Relaxed structures: Pnma GeS(100) on P4/nmm BiOI(001)

6 cells of GeS(100) on 6 of BiOI(001), with [001] along [120]; the film is strained by +4.6% and −3.9% in the plane and −0.1% along its normal. The learned potential PET-MAD placed the film on the substrate, for up to three pairs of terminations. DFT then relaxed up to 6 Å on each side of the interface, with the rest of the substrate held and the rest of the film rigid, and the same atoms of each slab alone.

The interface (24 Bi, 60 Ge, 24 I, 24 O and 60 S atoms), relaxed in r2SCAN+rVV10:
192
Lattice="3.9947 7.9895 0 -7.9895 7.9895 0 0 0 56" pbc="T T F"
I -1.998 3.998 6.664
I 1.996 3.998 6.664
I -5.993 7.993 6.664
I -1.998 7.993 6.664
I 1.996 7.993 6.664
I -1.998 11.988 6.664
Bi -0.003 1.995 8.522
Bi -3.998 5.989 8.522
Bi -0.003 5.989 8.522
Bi -3.998 9.984 8.522
Bi -0.003 9.984 8.522
Bi -3.998 13.979 8.522
O 0 0 9.739
O -3.995 3.994 9.739
O 0 3.994 9.739
O -1.997 5.99 9.739
O 1.997 5.991 9.739
O -3.995 7.989 9.739
O 0 7.989 9.739
O -5.992 9.985 9.739
O -1.997 9.985 9.739
O 1.997 9.985 9.739
O -3.995 11.984 9.739
O -1.998 13.98 9.739
Bi -1.997 3.995 10.959
Bi 1.997 3.995 10.959
Bi -5.992 7.989 10.959
Bi -1.997 7.989 10.959
Bi 1.997 7.989 10.959
Bi -1.997 11.984 10.959
I 0 1.997 12.802
I -3.995 5.992 12.802
I 0 5.992 12.802
I -3.995 9.987 12.802
I 0 9.987 12.802
I -3.995 13.982 12.802
I -1.997 3.995 15.903
I 1.997 3.995 15.903
I -5.992 7.989 15.903
I -1.997 7.989 15.903
I 1.997 7.989 15.903
I -1.997 11.984 15.903
Bi 0 1.997 17.747
Bi -3.995 5.992 17.747
Bi 0 5.992 17.747
Bi -3.995 9.987 17.747
Bi 0 9.987 17.747
Bi -3.995 13.982 17.747
O -1.998 1.998 18.968
O -3.991 3.996 18.965
O -0.002 3.994 18.965
O -5.992 5.994 18.962
O -1.995 5.994 18.966
O 1.996 5.989 18.965
O -3.992 7.989 18.964
O -0.001 7.99 18.965
O 3.992 7.986 18.964
O -5.995 9.987 18.962
O -1.994 9.988 18.963
O -3.996 11.987 18.963
Bi -1.997 3.993 20.182
Bi 1.994 4.001 20.177
Bi -5.997 7.989 20.177
Bi -1.992 7.988 20.176
Bi 2 7.991 20.186
Bi -1.998 11.985 20.18
I -0.012 1.97 22.031
I -3.999 6.003 22.028
I -3.988 9.997 22.001
I 0.004 10.003 22.042
I -3.992 13.972 22.034
I 0.006 5.99 22.051
Ge -6.047 6.055 25.446
Ge 2.582 7.389 25.434
Ge 0.582 3.395 25.484
Ge -2.727 4.735 25.455
Ge -0.754 8.696 25.451
Ge -4.11 10.002 25.528
S -7.104 8.191 25.716
S 1.541 9.523 25.726
S -1.809 10.831 25.719
S -5.113 12.178 25.732
S -0.449 5.531 25.799
S -3.762 6.873 25.769
S 0.214 2.853 27.809
S -3.119 4.189 27.774
S 2.232 6.872 27.774
S -1.103 8.205 27.8
S -2.435 13.518 27.774
S -4.452 9.521 27.868
Ge -0.069 6.078 28.125
Ge -3.403 7.386 28.117
Ge -6.761 8.7 28.082
Ge 1.899 10.041 28.072
Ge -1.426 11.372 28.058
Ge -4.738 12.724 28.067
Ge 1.135 4.32 30.733
Ge -2.194 5.652 30.733
Ge -5.523 6.983 30.733
Ge 3.132 8.315 30.733
Ge -0.197 9.647 30.733
Ge -3.526 10.978 30.733
S -1.175 3.523 31.036
S -4.504 4.855 31.036
S 0.822 7.518 31.036
S -2.507 8.85 31.036
S -5.836 10.181 31.036
S -3.838 14.176 31.036
S -0.511 0.86 33.09
S 1.486 4.854 33.09
S -1.843 6.186 33.09
S -5.172 7.518 33.09
S 0.155 10.181 33.09
S -3.174 11.512 33.09
Ge -1.53 2.988 33.393
Ge 0.467 6.983 33.393
Ge -2.862 8.315 33.393
Ge -6.191 9.646 33.393
Ge -0.865 12.309 33.393
Ge -4.194 13.641 33.393
Ge 0.658 3.384 35.992
Ge -2.671 4.716 35.992
Ge -6 6.048 35.992
Ge 2.655 7.379 35.992
Ge -0.673 8.711 35.992
Ge -4.002 10.042 35.992
S -0.362 5.515 36.295
S -3.691 6.846 36.295
S -7.02 8.178 36.295
S 1.636 9.509 36.295
S -1.693 10.841 36.295
S -5.022 12.173 36.295
S 0.304 2.851 38.348
S -3.025 4.182 38.348
S 2.302 6.846 38.348
S -1.027 8.177 38.348
S -4.356 9.509 38.348
S -2.359 13.503 38.348
Ge -2.006 2.053 38.652
Ge -0.008 6.048 38.652
Ge -3.337 7.379 38.652
Ge -6.666 8.711 38.652
Ge -1.34 11.374 38.652
Ge -4.669 12.705 38.652
Ge 1.135 4.32 41.246
Ge -2.194 5.652 41.246
Ge -5.523 6.983 41.246
Ge 3.132 8.315 41.246
Ge -0.197 9.647 41.246
Ge -3.526 10.978 41.246
S -1.175 3.523 41.549
S -4.504 4.855 41.549
S 0.822 7.518 41.549
S -2.507 8.85 41.549
S -5.836 10.181 41.549
S -3.838 14.176 41.549
S -0.511 0.86 43.603
S 1.486 4.854 43.603
S -1.843 6.186 43.603
S -5.172 7.518 43.603
S 0.155 10.181 43.603
S -3.174 11.512 43.603
Ge -1.53 2.988 43.906
Ge 0.467 6.983 43.906
Ge -2.862 8.315 43.906
Ge -6.191 9.646 43.906
Ge -0.865 12.309 43.906
Ge -4.194 13.641 43.906
Ge 0.542 3.301 46.615
Ge -2.787 4.632 46.615
Ge 2.539 7.295 46.615
Ge -0.79 8.627 46.615
Ge -4.119 9.959 46.615
Ge -2.121 13.953 46.615
S -0.477 5.43 46.925
S -3.806 6.762 46.925
S -7.135 8.094 46.925
S 1.52 9.425 46.925
S -1.809 10.757 46.925
S -5.138 12.088 46.925
S 0.176 2.754 48.938
S -3.153 4.086 48.938
S 2.173 6.749 48.938
S -1.156 8.081 48.938
S -4.485 9.412 48.938
S -2.487 13.407 48.938
Ge -0.123 5.946 49.26
Ge -3.452 7.277 49.26
Ge -6.781 8.609 49.26
Ge 1.875 9.941 49.26
Ge -1.454 11.272 49.26
Ge -4.783 12.604 49.26

The strained slab of Pnma GeS(100) alone (60 Ge and 60 S atoms), relaxed in r2SCAN+rVV10:
120
Lattice="3.9947 7.9895 0 -7.9895 7.9895 0 0 0 38.4" pbc="T T F"
Ge 0.571 3.377 7.295
Ge -2.759 4.709 7.294
Ge 2.567 7.37 7.297
Ge -0.761 8.703 7.294
Ge -4.09 10.034 7.296
Ge -2.093 14.028 7.294
S -0.471 5.508 7.598
S -3.8 6.842 7.597
S -7.129 8.172 7.597
S 1.527 9.503 7.598
S -1.802 10.835 7.597
S -5.131 12.166 7.599
S 0.207 2.858 9.623
S -3.122 4.189 9.622
S 2.205 6.853 9.625
S -1.124 8.185 9.622
S -4.452 9.517 9.625
S -2.455 13.511 9.623
Ge -0.097 6.051 9.932
Ge -3.425 7.383 9.932
Ge -6.753 8.715 9.931
Ge 1.901 10.046 9.933
Ge -1.428 11.378 9.932
Ge -4.756 12.709 9.933
Ge 1.153 4.391 12.615
Ge -2.176 5.722 12.615
Ge -5.505 7.054 12.615
Ge 3.15 8.385 12.615
Ge -0.179 9.717 12.615
Ge -3.508 11.049 12.615
S -1.157 3.594 12.918
S -4.486 4.925 12.918
S 0.84 7.588 12.918
S -2.489 8.92 12.918
S -5.818 10.252 12.918
S -3.82 14.246 12.918
S -0.493 0.93 14.972
S 1.504 4.925 14.972
S -1.825 6.256 14.972
S -5.154 7.588 14.972
S 0.172 10.251 14.972
S -3.156 11.583 14.972
Ge -1.513 3.059 15.275
Ge 0.485 7.054 15.275
Ge -2.844 8.385 15.275
Ge -6.173 9.717 15.275
Ge -0.847 12.38 15.275
Ge -4.176 13.711 15.275
Ge 0.676 3.455 17.874
Ge -2.653 4.786 17.874
Ge -5.982 6.118 17.874
Ge 2.673 7.45 17.874
Ge -0.656 8.781 17.874
Ge -3.985 10.113 17.874
S -0.344 5.585 18.177
S -3.673 6.917 18.177
S -7.002 8.248 18.177
S 1.653 9.58 18.177
S -1.676 10.912 18.177
S -5.005 12.243 18.177
S 0.322 2.921 20.23
S -3.007 4.253 20.23
S 2.32 6.916 20.23
S -1.009 8.248 20.23
S -4.338 9.579 20.23
S -2.341 13.574 20.23
Ge -1.988 2.123 20.534
Ge 0.009 6.118 20.534
Ge -3.32 7.45 20.534
Ge -6.649 8.781 20.534
Ge -1.322 11.444 20.534
Ge -4.651 12.776 20.534
Ge 1.153 4.391 23.128
Ge -2.176 5.722 23.128
Ge -5.505 7.054 23.128
Ge 3.15 8.385 23.128
Ge -0.179 9.717 23.128
Ge -3.508 11.049 23.128
S -1.157 3.594 23.431
S -4.486 4.925 23.431
S 0.84 7.588 23.431
S -2.489 8.92 23.431
S -5.818 10.252 23.431
S -3.82 14.246 23.431
S -0.493 0.93 25.485
S 1.504 4.925 25.485
S -1.825 6.256 25.485
S -5.154 7.588 25.485
S 0.172 10.251 25.485
S -3.156 11.583 25.485
Ge -1.513 3.059 25.788
Ge 0.485 7.054 25.788
Ge -2.844 8.385 25.788
Ge -6.173 9.717 25.788
Ge -0.847 12.38 25.788
Ge -4.176 13.711 25.788
Ge 0.56 3.371 28.497
Ge -2.769 4.703 28.497
Ge 2.557 7.366 28.497
Ge -0.772 8.697 28.497
Ge -4.101 10.029 28.497
Ge -2.103 14.024 28.497
S -0.459 5.501 28.808
S -3.788 6.832 28.808
S -7.117 8.164 28.808
S 1.538 9.496 28.808
S -1.791 10.827 28.808
S -5.12 12.159 28.808
S 0.194 2.825 30.82
S -3.135 4.157 30.82
S 2.191 6.82 30.82
S -1.138 8.151 30.82
S -4.467 9.483 30.82
S -2.469 13.478 30.82
Ge -0.105 6.016 31.142
Ge -3.434 7.348 31.142
Ge -6.763 8.68 31.142
Ge 1.892 10.011 31.142
Ge -1.437 11.343 31.142
Ge -4.766 12.674 31.142
